Relaxed structures: In0.25Al0.75P/In0.3125Ga0.6875P on Al0.9375Ga0.0625As(110)

Each layer is strained to the substrate's lattice, and an alloy is one quasirandom cell.

Bulk In0.25Al0.75P, strained in its (110) plane (12 Al, 4 In and 16 P atoms), relaxed in r2SCAN+rVV10:
32
Lattice="8.0115 0 0 0 11.33 0 0 0 7.7852" pbc="T T T"
P 2.004 4.349 0.88
P 6.008 4.326 0.867
Al 4.021 5.679 0.925
Al 7.996 5.682 0.929
P 2.104 9.898 0.869
Al 4.023 11.291 0.923
In 7.993 11.282 0.918
P 5.907 9.81 0.965
P 4.007 1.247 2.916
In 2.023 2.839 2.931
In 5.989 2.84 2.932
P 4.106 6.983 2.928
P 7.912 7.008 2.92
In 2.017 8.453 2.943
Al 5.992 8.456 2.939
P 8.011 1.335 3.013
Al 4.02 5.677 4.907
Al 7.996 5.686 4.91
P 6.009 9.9 4.882
Al 4.019 11.296 4.914
Al 7.996 11.303 4.921
P 5.999 4.347 4.972
P 2.011 4.37 4.958
P 2 9.988 4.977
P 8.005 1.54 6.717
P 4.018 1.452 6.811
Al 2.018 2.864 6.797
Al 5.997 2.852 6.798
P 0.001 7.137 6.812
P 4.004 7.113 6.796
Al 2.018 8.472 6.794
Al 5.993 8.465 6.797

Bulk In0.3125Ga0.6875P, strained in its (110) plane (11 Ga, 5 In and 16 P atoms), relaxed in r2SCAN+rVV10:
32
Lattice="8.0115 0 0 0 11.33 0 0 0 7.8141" pbc="T T T"
P 1.998 9.831 0.883
P 5.99 4.265 0.961
Ga 4.033 5.655 0.974
Ga 7.976 5.66 0.974
P 6.007 9.716 0.99
In 4.04 11.312 0.987
In 7.971 11.317 0.988
P 2.013 4.37 1.062
P 0.004 1.612 2.932
Ga 2.018 2.924 2.948
Ga 5.996 2.906 2.946
P 4.11 6.978 2.932
P 7.904 7.002 2.944
Ga 5.99 8.397 2.947
P 4.006 1.519 3.02
In 2.017 8.404 2.952
P 2.004 4.391 4.801
P 6.004 4.285 4.899
Ga 4.036 5.655 4.885
Ga 7.977 5.655 4.885
P 5.919 9.81 4.867
Ga 4.049 11.328 4.882
In 7.982 11.316 4.875
P 2.106 9.928 4.972
P 4.121 1.446 6.749
P 7.901 1.539 6.839
In 2.025 2.888 6.825
Ga 5.991 2.898 6.822
P 4.005 7.04 6.834
P 0 7.062 6.818
Ga 2.022 8.424 6.814
Ga 5.991 8.406 6.819

A superlattice of the two layers (24 Al, 22 Ga, 18 In and 64 P atoms), relaxed in r2SCAN:
128
Lattice="8.0115 0 0 0 11.33 0 0 0 31.1987" pbc="T T T"
P 2.104 9.872 0.847
P 5.999 4.353 0.852
Al 7.982 5.722 0.931
Al 4.046 11.238 0.942
P 2.007 4.458 0.991
Al 4.032 5.715 0.954
P 5.908 9.748 0.967
In 7.974 11.231 0.968
P 4.008 1.242 2.909
In 5.992 2.841 2.912
P 7.906 7.019 2.938
In 2.015 8.457 2.945
P 0.001 1.33 3.034
In 2.023 2.842 2.957
P 4.111 7.002 2.959
Al 5.995 8.454 2.97
Al 4.021 5.674 4.923
Al 7.995 5.682 4.918
P 6.01 9.914 4.898
Al 4.019 11.304 4.917
Al 7.998 11.312 4.945
P 5.999 4.341 4.968
P 2.012 4.37 4.985
P 2 9.992 4.982
P 8.005 1.548 6.737
P 4.017 1.46 6.811
Al 2.018 2.87 6.822
Al 5.997 2.857 6.806
P 0 7.137 6.817
P 4.006 7.113 6.81
Al 2.019 8.47 6.798
Al 5.992 8.466 6.806
P 6.007 4.327 8.667
P 2.004 4.354 8.688
Al 4.021 5.681 8.727
Al 7.995 5.686 8.723
P 2.104 9.899 8.656
Al 4.023 11.292 8.697
In 7.991 11.283 8.713
P 5.905 9.812 8.757
P 4.007 1.243 10.685
In 2.024 2.839 10.739
In 5.987 2.842 10.741
P 4.105 6.99 10.727
P 7.911 7.022 10.707
In 2.019 8.46 10.735
Al 5.989 8.46 10.733
P 8.01 1.332 10.81
Al 4.019 5.694 12.713
Al 7.994 5.698 12.692
P 6.007 9.886 12.689
Al 4.018 11.288 12.675
Al 7.996 11.289 12.709
P 2.005 4.397 12.751
P 6.003 4.372 12.775
P 2.001 9.972 12.786
P 4.013 1.543 14.465
P 8.001 1.549 14.474
Al 2.001 2.884 14.574
Al 6.007 2.872 14.592
P 4.003 7.102 14.625
P 8.01 7.089 14.623
Al 1.999 8.448 14.61
Al 6.008 8.44 14.608
In 4.023 0.036 16.526
In 7.989 0.036 16.509
P 5.998 4.237 16.544
P 2.01 4.265 16.524
Ga 4.02 5.617 16.517
Ga 7.992 5.619 16.538
P 1.999 9.862 16.474
P 6.007 9.779 16.558
P 0.001 1.613 18.488
Ga 2.018 2.917 18.49
Ga 5.994 2.908 18.533
P 4.104 6.959 18.472
P 7.911 6.99 18.493
In 2.02 8.402 18.518
Ga 5.988 8.398 18.486
P 4.008 1.521 18.593
P 2.003 4.392 20.34
Ga 4.036 5.657 20.44
Ga 7.978 5.66 20.446
P 5.917 9.793 20.423
Ga 4.051 11.317 20.447
In 7.98 11.303 20.421
P 6.005 4.288 20.473
P 2.107 9.92 20.539
P 4.122 1.437 22.319
P 7.901 1.528 22.389
In 2.024 2.882 22.367
Ga 5.992 2.89 22.384
P 4.004 7.037 22.392
P 0.002 7.061 22.383
Ga 2.023 8.422 22.381
Ga 5.991 8.402 22.38
P 5.991 4.26 24.333
Ga 4.034 5.65 24.344
Ga 7.978 5.654 24.349
P 1.999 9.829 24.263
P 2.015 4.362 24.426
P 6.007 9.712 24.367
In 4.04 11.311 24.385
In 7.972 11.314 24.362
P 0.004 1.611 26.308
Ga 2.017 2.924 26.319
Ga 5.997 2.906 26.314
P 4.109 6.972 26.304
P 7.904 6.989 26.325
In 2.015 8.399 26.329
Ga 5.991 8.394 26.326
P 4.008 1.523 26.422
P 2.007 4.371 28.185
P 5.918 9.829 28.233
Ga 4.047 0.008 28.293
In 7.981 0.004 28.266
P 6 4.265 28.269
Ga 4.036 5.641 28.252
Ga 7.978 5.651 28.276
P 2.104 9.946 28.332
In 2.047 2.863 30.215
Ga 5.977 2.875 30.193
P 0.003 7.119 30.178
P 4.005 7.054 30.177
Ga 2.045 8.45 30.167
Ga 5.972 8.431 30.175
P 4.125 1.361 30.253
P 7.906 1.535 30.259
